Relaxed surfaces of ZnSb2 (P21/c)

Miller indices refer to the conventional cell with roughly a = 10.1 Å, b = 8.4 Å, c = 8.8 Å, beta = 102.6°. A slab's termination, or an adsorbate's site, needn't be the most stable one. Unless it was free, the lattice is the bulk crystal's, which may come from another functional.

A (100) slab (32 Sb and 16 Zn atoms), relaxed in r2SCAN+rVV10:
48
Lattice="8.4429 0 0 0 8.7869 0 0 0 31.9923" pbc="T T F"
Sb 0.556 1.118 6.957
Sb 3.666 5.512 6.957
Zn 3.045 1.109 7.733
Zn 1.176 5.503 7.733
Sb 4.231 3.287 8.632
Sb 8.433 7.68 8.632
Sb 0.041 3.318 8.677
Sb 4.181 7.712 8.677
Zn 6.344 3.298 10.201
Zn 6.32 7.691 10.201
Sb 2.157 3.285 10.553
Sb 2.065 7.678 10.553
Sb 6.281 1.101 11.571
Sb 6.383 5.494 11.571
Zn 2.117 1.086 11.941
Zn 2.104 5.48 11.941
Sb 8.386 1.004 13.426
Sb 4.278 5.397 13.426
Sb 4.239 1.179 13.488
Sb 8.425 5.573 13.488
Zn 5.055 3.304 14.868
Zn 7.609 7.698 14.868
Sb 7.725 3.275 14.99
Sb 4.94 7.669 14.99
Sb 3.503 3.321 17.002
Sb 0.718 7.714 17.002
Zn 0.834 3.292 17.124
Zn 3.387 7.685 17.124
Sb 4.204 1.023 18.504
Sb 0.018 5.417 18.504
Sb 0.057 1.198 18.567
Sb 4.165 5.592 18.567
Zn 6.325 1.116 20.052
Zn 6.339 5.51 20.052
Sb 2.162 1.101 20.422
Sb 2.06 5.495 20.422
Sb 6.378 3.311 21.439
Sb 6.286 7.705 21.439
Zn 2.123 3.298 21.791
Zn 2.099 7.691 21.791
Sb 4.262 3.278 23.315
Sb 8.402 7.671 23.315
Sb 0.01 3.309 23.36
Sb 4.212 7.702 23.36
Zn 5.398 1.093 24.259
Zn 7.267 5.486 24.259
Sb 7.887 1.084 25.036
Sb 4.777 5.477 25.036

A (110) slab (32 Sb and 16 Zn atoms), relaxed in r2SCAN+rVV10:
48
Lattice="8.7869 0 0 -2.1949 12.9823 0 0 0 25.0556" pbc="T T F"
Sb -1.077 11.27 7.152
Sb 5.493 6.599 7.5
Sb 1.081 6.735 7.522
Sb 7.731 0.014 7.72
Zn 3.265 2.632 7.706
Zn 7.731 2.616 7.66
Sb 3.272 0.024 7.766
Sb 1.098 3.964 7.955
Zn 3.307 11.665 8.039
Sb 5.504 3.838 8.059
Zn 3.306 6.953 8.997
Sb -1.132 7.214 9.248
Zn -1.102 9.856 9.408
Sb 3.329 9.575 9.606
Sb 3.28 0.165 10.596
Sb 7.688 0.249 10.551
Sb 1.021 3.851 10.794
Sb 5.561 3.846 10.888
Sb 0.99 10.366 11.003
Sb 5.633 10.458 11.013
Zn 7.695 5.424 11.206
Sb 3.283 5.484 11.267
Zn 1.103 1.303 11.436
Zn 5.468 1.276 11.432
Zn 1.099 10.19 13.62
Zn 5.521 10.218 13.624
Sb 7.706 6.009 13.788
Zn 3.294 6.069 13.85
Sb 5.357 1.035 14.042
Sb 1.213 1.127 14.053
Sb 5.428 7.647 14.167
Sb 1.181 7.642 14.262
Sb 3.302 11.244 14.504
Sb -1.078 11.328 14.459
Sb 7.66 1.918 15.45
Zn 3.304 1.637 15.648
Sb 3.335 4.28 15.807
Zn 7.683 4.54 16.059
Sb 5.485 7.656 16.997
Zn 5.488 12.81 17.016
Sb 1.105 7.529 17.101
Zn -1.062 8.861 17.35
Sb -1.069 11.469 17.29
Sb 3.258 11.479 17.335
Zn 3.258 8.878 17.395
Sb 1.121 4.758 17.533
Sb 5.497 4.895 17.556
Sb 3.28 0.223 17.904

A (210) slab (48 Sb and 24 Zn atoms), relaxed in r2SCAN+rVV10 with the first 40 atoms held:
72
Lattice="8.7869 0 0 -2.1949 19.5547 0 0 0 28.8517" pbc="T T F"
Sb -1.085 14.639 11.398
Zn 3.296 14.596 11.563
Zn 3.3 9.814 11.746
Sb -1.106 9.979 11.79
Zn 1.098 3.602 11.985
Zn 5.492 3.585 11.994
Sb 1.007 6.22 12.192
Sb 5.58 6.206 12.237
Sb 1.195 15.992 12.402
Sb 5.409 16.006 12.357
Zn 1.104 18.61 12.609
Zn 5.498 18.626 12.599
Sb 3.308 12.232 12.804
Zn -1.098 12.397 12.847
Zn 7.693 7.616 13.03
Sb 3.288 7.572 13.196
Sb -1.093 19.342 13.778
Sb 3.301 19.285 13.812
Sb 1.187 2.525 14.386
Sb 5.401 2.479 14.376
Sb 1.016 12.396 14.466
Sb 5.589 12.442 14.475
Sb 5.494 15.191 15.04
Sb 1.1 15.133 15.074
Sb 7.701 7.349 15.656
Zn 3.296 7.305 15.821
Zn 3.3 2.523 16.004
Sb 7.681 2.689 16.048
Zn -1.097 15.866 16.243
Zn 3.297 15.849 16.252
Sb -1.188 18.484 16.45
Sb 3.385 18.47 16.494
Sb 5.409 8.715 16.615
Sb 1.195 8.701 16.66
Zn 1.104 11.319 16.867
Zn 5.498 11.336 16.857
Sb 3.308 4.941 17.062
Zn 7.689 5.107 17.105
Zn 7.693 0.325 17.288
Sb 3.288 0.282 17.454
Sb 1.145 2.423 6.884
Zn 5.522 2.258 7.904
Sb 7.694 3.746 8.032
Sb 3.339 3.724 8.123
Sb 3.323 19.268 8.447
Zn 1.113 0.652 8.809
Zn 7.717 6.221 8.828
Zn 3.275 6.197 8.887
Sb 5.494 7.236 9.592
Sb 1.106 7.327 9.564
Sb 5.422 9.999 10.064
Sb 1.167 10.069 10.09
Sb 3.293 0.077 10.184
Sb 7.722 0.139 10.192
Sb 3.297 2.832 10.823
Sb 7.687 2.918 10.756
Sb -1.094 12.088 18.029
Sb 3.303 12.003 18.096
Sb -1.09 14.844 18.668
Sb 3.267 14.782 18.66
Sb 1.035 4.852 18.762
Sb 5.567 4.922 18.787
Sb 1.096 7.594 19.288
Sb 5.495 7.685 19.26
Zn 3.272 8.7 20.023
Zn 7.714 8.724 19.965
Zn 1.089 14.268 20.043
Sb 5.471 15.207 20.405
Sb -1.136 11.197 20.728
Sb 3.295 11.174 20.82
Zn 5.468 12.663 20.948
Sb 1.057 12.498 21.968

A (120) slab (48 Sb and 24 Zn atoms), relaxed in r2SCAN+rVV10 with the first 24 atoms held:
72
Lattice="8.7869 0 0 4.3972 21.4549 0 0 0 27.7796" pbc="T T F"
Zn 1.101 0.505 12.676
Sb 5.483 0.568 12.835
Sb 7.599 20.338 12.834
Sb 5.401 9.568 12.935
Sb 9.973 9.61 12.916
Sb 12.172 20.354 12.878
Zn 7.693 5.772 13.536
Zn 3.299 5.764 13.554
Sb 3.308 13.145 13.627
Zn 7.689 13.304 13.563
Sb 9.887 16.827 13.723
Sb 5.494 16.853 13.662
Sb 5.496 7.023 14.118
Sb 9.889 7.049 14.057
Zn 3.3 10.573 14.217
Sb 7.681 10.731 14.153
Zn 7.69 18.112 14.226
Zn 12.084 18.104 14.244
Sb 5.589 14.309 14.844
Sb 1.109 1.853 14.945
Sb 3.39 3.538 14.946
Sb 7.604 3.522 14.902
Sb 9.803 14.266 14.864
Zn 5.491 1.917 15.104
Sb 7.803 6.639 6.856
Sb 3.227 6.735 6.985
Sb 1.159 4.786 7.152
Zn 5.51 5.541 7.633
Sb 7.653 0.557 8.846
Sb 3.303 0.733 8.837
Sb 7.696 7.711 9.461
Zn 1.096 4.201 9.696
Sb 3.29 7.624 9.665
Sb 5.538 4.016 9.856
Zn 5.552 18.302 10.137
Sb 7.691 19.678 10.059
Zn 5.508 1.366 10.242
Zn 9.834 18.321 10.175
Sb 12.087 19.53 10.169
Sb 1.049 1.64 10.317
Zn 5.532 8.5 10.548
Zn 9.848 8.543 10.539
Sb 3.221 5.133 11.024
Sb 7.804 5.284 10.973
Sb 7.706 13.974 10.973
Sb 5.572 15.84 10.994
Sb 9.817 15.862 11.043
Zn 3.303 14.72 11.539
Zn 7.687 9.156 16.241
Sb 9.959 8.014 16.737
Sb 5.417 8.036 16.786
Sb 3.283 9.902 16.807
Sb 11.972 18.593 16.806
Sb 7.768 18.743 16.756
Zn 9.929 15.333 17.24
Zn 5.457 15.377 17.232
Sb 5.543 0.781 17.462
Zn 1.084 1.055 17.537
Sb 7.689 4.347 17.611
Zn 1.155 5.555 17.605
Zn 5.438 5.574 17.642
Sb 3.298 4.198 17.721
Sb 5.451 19.86 17.924
Sb 7.699 16.252 18.114
Zn 9.894 19.675 18.084
Sb 12.08 16.166 18.319
Sb 3.29 1.688 18.943
Sb 7.726 1.864 18.933
Zn 5.479 18.335 20.147
Sb 9.83 19.09 20.628
Sb 7.762 17.141 20.795
Sb 11.974 17.237 20.924
